Relaxed structures: amorphous Ta51Ti40Si9 oxide

A learned potential made each cell by melting and quenching, and DFT then relaxed it at 0 K.

A cell of the glass, with its volume free (O70Si3Ta16Ti12), relaxed in r2SCAN+rVV10:
101
Lattice="11.3526 0 0 0 11.3526 0 0 0 11.3526" pbc="T T T"
O 0.166 2.034 0.124
O 1.455 4.998 0.372
Ta 1.701 3.089 0.54
O 11.039 7.299 0.458
Si 7.269 5.22 0.603
O 2.312 0.911 0.668
O 3.636 3.085 0.945
Ta 6.939 8.372 0.925
Ta 4.13 1.26 0.986
O 6.403 6.554 1.04
O 0.278 10.025 1.027
O 2.045 7.69 1.295
O 7.826 4.471 1.92
Ta 0.794 6.334 1.959
O 10.492 5.33 2.169
O 1.077 3.03 2.441
O 11.075 0.754 2.519
O 7.139 9.377 2.462
O 4.767 0.585 2.569
O 9.8 8.91 2.591
O 9.715 2.916 2.715
Si 9.236 4.461 2.744
Ti 10.972 10.302 2.889
O 2.003 5.289 2.977
Si 11.118 2.238 3.085
O 0.506 7.445 3.463
O 7.631 7.112 3.719
O 5.044 3.008 3.85
Ta 8.407 8.797 3.898
O 0.87 10.213 4.133
O 9.387 10.807 4.15
O 8.948 4.954 4.25
Ti 4.94 1.257 4.347
Ti 1.519 4.159 4.321
O 2.969 0.924 4.498
O 6.772 0.919 4.556
O 0.19 2.605 4.637
O 5.624 5.737 4.741
Ti 7.477 5.771 4.991
O 0.411 5.31 5.093
O 9.749 8.062 5.15
O 3.013 4.311 5.315
Ta 0.013 7.183 5.288
O 7.44 9.612 5.347
Ta 8.187 0.056 5.446
Ta 4.9 4.158 5.428
Ti 1.954 11.152 5.368
O 3.115 9.717 5.574
O 9.082 1.829 5.745
O 7.037 3.871 5.739
O 4.679 2.258 6.092
O 5.199 11.144 6.173
O 0.333 0.502 6.31
O 1.247 8.138 6.29
Ti 10.912 2.051 6.519
O 7.924 6.527 6.613
Ti 8.139 3.089 6.925
O 9.757 4.086 6.852
O 5.451 8.294 6.932
Ta 4.174 9.627 7.091
O 2.907 0.496 7.237
O 1.115 2.909 7.217
O 10.881 6.663 7.204
O 8.753 10.926 7.262
O 5.111 4.556 7.377
Ta 5.146 1.166 7.549
O 6.932 1.744 7.621
Ti 7.034 7.887 7.922
Ta 9.433 5.628 7.962
O 1.858 5.716 8.145
O 2.832 8.713 8.128
O 9.787 1.879 8.178
Ta 1.295 7.534 8.173
Ta 2.236 1.942 8.343
O 7.726 4.437 8.382
O 4.907 10.813 8.626
O 4.125 2.262 8.762
O 8.71 7.289 8.849
Ti 9.1 0.356 8.851
O 7.034 9.345 8.879
Ta 5.849 4.91 9.081
O 6.153 6.71 9.067
O 1.204 0.861 9.366
O 0.025 8.25 9.434
O 10.413 5.531 9.523
O 7.61 0.361 9.946
O 2.007 3.328 9.931
O 4.083 5.101 9.875
Ti 2.346 5.271 9.865
Ti 6.186 10.634 10.011
O 2.151 7.169 10.104
O 10.333 11.059 10.099
Ti 9.631 7.059 10.523
O 1.858 10.105 10.526
O 6.461 4.335 10.874
O 5.173 0.662 10.975
Ta 0.527 0.154 11.054
Ta 1.171 8.492 11.181
O 8.609 5.814 11.262
O 8.501 8.443 11.337
O 5.732 9.362 11.293

A cell of the glass, with its volume free (O72Si3Ta16Ti13), relaxed in r2SCAN+rVV10:
104
Lattice="11.119 0 0 0 11.119 0 0 0 11.119" pbc="T T T"
Ti 5.418 2.965 0.055
Ti 10.585 1.322 0.358
O 4.485 6.786 0.373
Si 1.216 7.909 0.495
O 8.47 8.732 0.665
Si 4.251 8.311 0.847
O 2.657 8.585 0.765
O 0.545 0.094 0.975
O 6.404 1.39 1.046
O 1.295 6.356 0.976
O 10.681 3.021 1.08
Ti 8.055 7.091 1.269
O 0.129 8.657 1.414
O 3.556 11.08 1.516
O 5.544 3.834 1.616
O 9.131 5.661 1.688
O 9.474 0.359 2.039
Ti 9.746 3.97 2.264
O 4.853 8.389 2.342
Ta 7.65 1.055 2.366
O 8.309 2.925 2.387
O 2.923 4.535 2.424
Ti 1.665 5.771 2.61
Ta 11.036 10.168 2.571
O 6.942 10.335 2.594
O 1.415 1.677 3.002
O 7.402 7.637 2.957
O 4.203 2.027 3.149
Ti 4.462 3.882 3.065
O 1.676 10.219 3.212
Ta 3.198 0.449 3.297
O 0.13 4.972 3.254
O 9.872 8.866 3.538
O 5.505 5.384 3.683
Ta 5.944 9.177 3.664
O 2.018 7.083 3.833
O 4.596 10.496 4.1
O 7.175 1.198 4.203
O 10.265 3.016 4.242
O 10.68 0.059 4.42
Ti 8.678 7.801 4.378
Ta 0.561 1.673 4.614
O 3.863 3.812 5.015
O 8.024 6.134 5.077
O 10.588 6.69 5.073
O 5.09 8.041 5.119
O 7.527 9.036 5.072
O 2.5 1.158 5.156
Ta 10.932 4.652 5.246
Ta 6.396 5.232 5.272
O 6.72 3.437 5.371
Ta 1.222 7.45 5.538
O 0.754 9.207 5.528
O 1.137 3.178 5.746
Ti 6.774 1.655 5.905
O 1.382 5.434 6.002
O 8.844 11.019 6.225
Ta 3.161 2.725 6.272
Ti 10.563 10.404 6.263
O 4.913 1.823 6.509
O 5.251 5.785 6.638
O 0.29 0.915 6.739
O 9.75 4.477 6.661
O 6.291 10.921 6.675
O 2.889 7.143 6.771
Ta 4.755 7.675 6.881
O 9.53 8.86 7.128
O 7.886 2.138 7.27
O 6.731 7.985 7.275
Ta 7.787 9.749 7.263
O 4.171 9.452 7.428
Ti 4.595 0.097 7.545
O 0.594 7.238 7.52
O 2.848 1.125 7.732
O 2.821 3.992 7.67
Ta 1.866 5.622 8.007
O 0.525 9.9 7.979
O 7.68 5.314 8.176
Ti 9.557 4.943 8.428
Ta 1.215 0.44 8.496
Ti 10.749 8.231 8.747
O 8.066 11.089 8.709
O 0.331 4.969 8.771
O 5.278 6.914 8.988
Ta 7.302 6.945 9.016
Ta 8.179 1.929 9.114
O 9.402 6.842 9.051
O 5.138 0.234 9.199
O 7.688 8.876 9.202
O 9.332 3.418 9.379
O 2.918 6.104 9.478
O 0.181 1.416 9.687
O 6.651 2.565 9.791
O 10.127 9.691 9.925
O 2.377 10.768 9.865
Si 4.426 5.999 10.085
O 0.814 7.876 10.058
O 4.903 4.493 10.213
Ti 8.56 10.043 10.442
Ta 3.953 0.017 10.78
O 8.843 0.918 10.781
O 3.966 1.919 10.909
O 7.175 6.539 10.864
O 4.94 9.448 11.03

A cell of the glass, with its volume free (O70Si3Ta16Ti12), relaxed in r2SCAN+rVV10:
101
Lattice="11.0355 0 0 0 11.0355 0 0 0 11.0355" pbc="T T T"
O 4.939 2.21 0.238
Ta 4.462 6.142 0.41
O 9.175 10.022 0.418
O 11.009 1.367 0.583
Ta 1.52 8.335 0.552
O 2.645 6.81 0.713
O 2.6 1.713 0.889
O 4.745 8.143 0.858
O 4.287 10.512 0.981
Ta 9.049 8.232 1.317
O 10.973 7.506 1.45
O 1.129 9.874 1.531
O 9.788 3.483 1.614
Ta 8.257 4.487 1.675
Ti 10.581 0.089 1.763
O 5.476 5.273 1.843
Ta 4.064 1.211 1.869
O 7.129 2.843 1.923
O 8.934 6.337 2.043
Ta 5.656 9.325 1.982
O 7.318 8.438 2.059
O 8.967 0.911 2.204
O 6.023 0.231 2.502
O 4.524 2.828 2.801
O 9.695 9.392 2.819
Ti 7.482 1.282 2.992
Si 4.761 4.396 3.064
Ti 10.669 6.441 3.112
O 3.329 5.117 3.214
O 3.177 0.378 3.333
O 0.282 0.587 3.382
O 0.272 4.758 3.498
O 4.982 8.57 3.543
O 8.104 4.575 3.599
O 1.381 6.98 3.566
O 8.122 0.04 4.423
O 5.628 4.507 4.422
Ta 1.685 10.832 4.361
Ta 1.869 5.106 4.462
O 10.222 7.415 4.548
O 2.422 9.019 4.644
O 7.224 2.324 4.692
Si 7.13 3.975 4.708
Ti 9.397 9.656 4.693
O 2.248 3.452 5.244
Ti 4.199 8.203 5.162
O 0.177 9.641 5.22
Ti 0.977 7.847 5.252
O 2.945 6.667 5.563
O 1.891 0.875 5.776
O 8.35 8.775 5.795
O 0.796 5.884 5.98
O 4.472 9.795 5.961
Ti 7.884 0.966 6.084
O 7.635 4.449 6.133
O 5.381 7.318 6.24
O 9.378 11.027 6.624
O 4.133 1.598 6.794
O 6.544 0.202 6.976
Ta 2.396 2.442 6.972
O 8.577 2.321 7.201
O 1.442 8.154 7.204
O 0.48 2.222 7.332
O 2.689 4.325 7.49
Ta 2.14 6.1 7.507
Ta 4.69 10.933 7.457
Ti 8.573 9.05 7.645
O 2.755 10.493 7.86
Ti 10.158 1.296 7.979
Ta 7.655 4.068 7.972
O 6.186 5.251 8.031
O 9.936 7.984 8.034
Ta 5.606 7.071 8.115
O 7.304 7.919 8.198
O 3.634 6.843 8.336
O 8.977 5.315 8.438
O 5.025 9.058 8.537
Ta 1.412 9.482 8.597
O 0.139 10.833 8.631
O 0.8 5.989 8.815
O 2.727 2.195 8.904
O 6.653 2.823 9.011
O 8.375 10.429 8.972
O 4.773 0.318 9.397
O 9.856 2.48 9.429
Ta 10.081 6.509 9.42
O 0.451 8.24 10.034
O 5.588 6.677 10.109
O 2.666 9.288 10.18
Ti 4.705 9.791 10.202
Ti 3.106 2.87 10.498
Si 7.936 10.606 10.502
O 3.892 4.569 10.615
O 8.916 7.509 10.605
O 10.192 5.098 10.731
Ti 6.664 2.609 10.827
O 1.432 3.656 10.763
O 7.692 1.124 10.876
Ta 10.716 3.172 10.95
O 6.556 9.806 10.933
O 7.473 4.341 10.982

A cell of the glass, with its volume free (O70Si2Ta16Ti13), relaxed in r2SCAN+rVV10:
101
Lattice="11.0445 0 0 0 11.0445 0 0 0 11.0445" pbc="T T T"
O 6.39 0.55 0.071
Ta 1.849 7.486 0.155
O 2.709 0.564 0.341
O 0.194 0.445 0.451
Ta 1.435 4.382 0.917
O 2.098 9.073 1.001
O 7.464 3.54 1.092
O 8.827 1.328 1.356
Ta 6.915 1.789 1.396
Ti 9.642 10.761 1.378
Ti 9.057 4.515 1.487
O 5.96 7.161 1.604
O 10.84 4.006 1.667
O 5.137 2.435 1.815
O 1.649 6.291 1.81
Ta 1.628 10.858 1.871
O 2.866 3.818 1.976
O 9.186 6.159 2.245
O 8.29 9.938 2.465
O 11.017 10.158 2.498
Si 4.308 3.52 2.67
O 1.478 1.436 2.925
O 5.046 4.929 2.873
O 7.191 1.318 3.323
Ti 5.565 6.666 3.296
O 2.771 10.21 3.264
O 5.277 10.594 3.302
O 8.908 3.876 3.525
O 3.74 7.287 3.523
Ti 2.049 6.72 3.649
Ta 6.991 9.968 3.752
O 7.257 5.878 4.035
Ti 9.447 6.01 4.036
O 6.451 8.25 4.026
O 10.158 1.415 4.121
O 3.993 2.85 4.124
O 1.145 8.235 4.172
Ta 8.544 2.267 4.349
O 0.193 5.611 4.372
Ta 3.932 10.592 4.7
Ta 0.995 1.699 4.775
O 9.604 7.615 4.977
O 6.39 3.282 5.12
O 1.382 3.44 5.236
O 2.453 0.659 5.332
O 2.516 5.939 5.293
Si 4.927 2.518 5.401
O 7.533 10.674 5.427
O 5.226 6.115 5.472
O 5.039 0.925 5.574
Ta 6.775 5.096 5.679
O 4.205 9.061 5.724
O 8.801 5.32 5.762
Ta 0.302 8.433 5.819
O 9.985 9.839 6.134
O 8.611 2.59 6.171
Ti 3.767 7.213 6.195
Ta 0.874 5.004 6.291
O 0.123 1.312 6.487
O 4.409 3.242 6.743
O 2.122 7.946 6.729
O 10.978 6.782 6.802
O 7.808 8.199 6.845
O 1.188 9.979 6.783
Ti 8.944 6.834 6.863
Ti 8.131 10.019 7.006
O 10.68 3.963 7.258
O 7.192 5.674 7.494
O 8.928 0.565 7.718
O 2.067 5.126 7.723
Ti 9.528 2.593 7.813
Ta 10.795 10.968 7.756
O 4.185 6.826 7.886
Ti 2.366 9.278 8.207
O 6.808 10.219 8.349
Ti 3.993 2.672 8.449
O 9.809 9.228 8.485
O 2.473 1.753 8.599
O 3.891 10.103 8.648
O 9.312 6.56 8.673
O 8.357 3.555 8.794
O 5.168 1.481 9.016
O 10.761 1.545 8.984
Ti 3.149 5.766 9.104
O 1.142 10.462 9.137
O 2.005 7.879 9.3
Ta 7.867 5.363 9.416
O 3.922 4.211 9.458
Ta 5.542 10.664 9.577
Ta 9.408 8.209 10.037
Ta 1.414 1.189 10.138
O 6.163 5.505 10.144
O 7.678 7.405 10.293
O 1.623 5.532 10.428
O 5.483 9.029 10.556
O 1.375 2.961 10.772
O 9.12 5.089 10.829
O 3.777 6.847 10.778
Ti 5.691 7.238 10.904
O 10.948 7.646 10.947
O 9.068 9.755 10.997

A cell of the glass, with its volume free (O70Si3Ta16Ti12), relaxed in r2SCAN+rVV10:
101
Lattice="11.1698 0 0 0 11.1698 0 0 0 11.1698" pbc="T T T"
O 2.746 1.285 0.047
O 1.312 5.64 0.029
O 4.629 5.845 0.014
O 5.701 2.827 0.142
O 8.975 2.001 0.556
Ta 1.134 7.399 0.65
O 0.545 2.351 0.752
O 2.804 8.126 0.787
Ta 6.918 1.668 0.932
O 3.166 3.862 0.943
O 10.679 8.446 0.948
Si 10.213 2.965 1.007
O 7.936 4.594 0.998
Ta 4.771 7.403 1.191
O 9.463 10.808 1.473
O 6.508 6.756 1.646
Ta 2.438 2.23 1.744
O 5.929 0.438 1.982
O 9.915 3.606 2.462
O 0.904 6.879 2.458
O 2.044 0.587 2.55
O 5.302 8.741 2.569
O 4.139 2.342 2.669
O 7.405 2.454 2.721
O 3.718 6.52 2.74
Ti 8.229 4.292 2.769
O 8.144 8.921 2.907
O 1.499 3.258 3.12
Ti 7.322 7.344 3.153
Ta 9.613 10.187 3.246
Ti 5.413 10.414 3.256
O 5.831 4.579 3.463
O 8.503 5.953 3.458
O 0.268 10.406 3.568
Si 4.865 3.272 3.732
Ta 2.23 6.965 3.809
O 3.819 10.7 3.87
O 8.932 0.575 4.053
Ti 1.967 10.876 4.139
O 2.069 8.758 4.431
Ta 7.458 1.697 4.612
O 3.75 4.108 4.619
O 5.666 2.278 4.713
O 6.299 7.017 4.678
O 6.51 11.031 4.687
O 1.654 5.512 4.843
Ta 1.663 3.537 4.945
O 8.379 3.472 4.851
O 9.712 9.067 4.941
O 2.003 1.497 5.098
Ta 5.052 5.689 5.076
O 3.698 7.163 5.27
O 11.086 3.571 5.492
O 4.961 9.39 6.106
Ta 9.396 4.484 6.193
O 6.116 4.592 6.16
O 2.434 10.495 6.194
O 10.59 6.011 6.317
Ta 3.114 8.703 6.387
O 7.489 1.332 6.559
Ti 9.514 9.604 6.591
Ta 6.079 10.76 6.724
O 10.234 0.131 6.832
Ti 2.855 1.116 6.809
O 2.625 3.192 6.835
O 7.768 9.87 6.841
O 4.616 0.92 6.871
O 1.464 7.883 6.992
O 8.101 5.532 7.073
O 4.308 5.758 7.073
O 9.446 3.213 7.512
Ti 9.145 1.384 7.555
Ta 0.061 6.931 7.818
O 9.945 8.269 7.775
Ti 3.253 4.519 7.951
Ta 6.334 5.365 7.963
O 3.633 8.548 8.236
O 1.601 5.517 8.271
O 2.134 0.781 8.45
O 6.171 7.163 8.451
O 5.843 10.253 8.557
O 4.952 4.195 8.849
O 10.404 5.469 8.991
Ti 5.241 8.641 9.086
O 8.961 0.996 9.193
O 0.349 2.719 9.253
O 7.427 4.714 9.419
O 2.686 3.843 9.666
Ta 0.727 4.511 9.769
O 0.188 7.75 9.905
Ta 1.258 1.24 10.057
O 9.097 9.47 10.144
O 11.167 0.007 10.453
Ti 8.679 5.195 10.594
Si 9.933 8.221 10.668
Ti 4.345 4.101 10.824
O 8.915 6.958 10.784
Ti 9.162 11.156 10.828
O 5.179 8.54 10.878
O 7.307 0.273 10.951
O 10.26 4.193 11.065

A cell of the glass, with its volume free (O72Si3Ta16Ti13), relaxed in r2SCAN+rVV10:
104
Lattice="11.0055 0 0 0 11.0055 0 0 0 11.0055" pbc="T T T"
Ta 6.535 1.126 0.048
Ti 5.678 8.597 0.384
Ti 0.656 2.189 0.493
Ti 9.134 4.02 0.495
O 4.772 4.497 0.491
O 6.422 10.263 0.511
O 1.99 5.419 0.897
O 4.472 7.088 0.9
O 0.355 7.427 0.916
O 9.78 2.299 0.958
O 0.284 0.407 1.125
O 3.521 0.369 1.233
Ta 9.469 0.29 1.43
O 5.495 2.125 1.352
O 7.552 4.09 1.426
O 7.72 1.22 1.73
O 1.773 2.702 1.79
O 9.945 4.875 1.963
O 8.982 9.57 2.019
Ti 0.495 6 2.086
Ta 5.425 3.988 2.194
O 6.172 8.329 2.343
O 8.639 6.92 2.58
Ti 4.429 0.939 2.726
O 6.363 5.705 2.732
O 4.068 5.234 2.986
Ti 8.166 5.248 2.993
Ti 7.936 8.487 3.037
Ta 4.798 7.016 3.066
O 3.331 8.288 3.076
O 4.077 2.721 3.265
O 1.428 4.696 3.339
O 6.03 0.424 3.415
O 9.465 0.799 3.363
Ti 2.223 3.086 3.506
O 6.758 3.204 3.603
Ta 7.585 1.536 3.713
O 0.465 6.799 3.67
O 3.271 10.958 3.723
Si 2.826 9.448 4.088
O 1.132 1.86 4.308
O 1.232 9.371 4.329
O 9.16 2.661 4.809
O 8.257 5.275 4.816
O 5.167 7.321 4.846
O 7.989 8.5 4.8
Ta 10.542 1.255 5.114
Ta 1.22 5.631 5.121
O 2.704 4.267 5.434
O 10.71 4.734 5.439
O 7.535 0.815 5.475
O 3.512 9.245 5.573
O 10.224 10.501 5.624
Ti 8.996 4.123 6.001
O 1.644 7.341 5.962
O 4.909 0.669 6.121
Ta 0.603 9.092 6.139
O 10.046 8.095 6.213
Si 6.433 0.285 6.542
O 6.567 9.67 6.488
Ti 5.003 8.131 6.636
O 1.469 10.81 6.668
O 10.786 1.94 6.824
O 7.454 3.403 6.778
Ta 8.2 8.49 6.776
Ti 3.518 10.744 6.837
O 2.615 1.978 6.866
O 1.432 5.3 7.247
Ta 2.886 3.772 7.344
O 6.638 7.358 7.315
O 3.868 6.9 7.357
O 4.698 3.299 7.711
O 9.612 4.519 7.795
O 4.429 9.508 7.759
O 6.7 1.084 7.93
Ti 2.164 6.914 7.997
O 8.597 9.908 8.037
O 8.89 7.211 8.123
O 1.18 8.553 8.075
Ta 1.169 1.252 8.164
Ta 6.472 3.013 8.272
O 1.293 3.217 8.422
O 2.828 0.206 8.578
Ti 0.053 4.689 8.806
O 6.533 4.909 8.81
O 10.676 0.308 8.873
O 3.124 4.94 9.113
Ta 7.615 6.378 9.185
O 0.422 6.408 9.281
Si 9.437 10.374 9.334
O 2.63 7.349 9.89
O 7.309 2.593 10.018
O 10.057 9.045 10.036
O 4.944 0.974 10.073
O 1.701 1.486 10.17
Ta 0.733 8.177 10.24
O 8.781 5.466 10.338
O 6.766 7.635 10.288
O 4.333 9.328 10.431
O 8.641 0.172 10.535
O 10.875 3.773 10.451
Ta 3.271 10.864 10.463
O 1.716 9.708 10.668
Ta 3.409 5.774 10.833
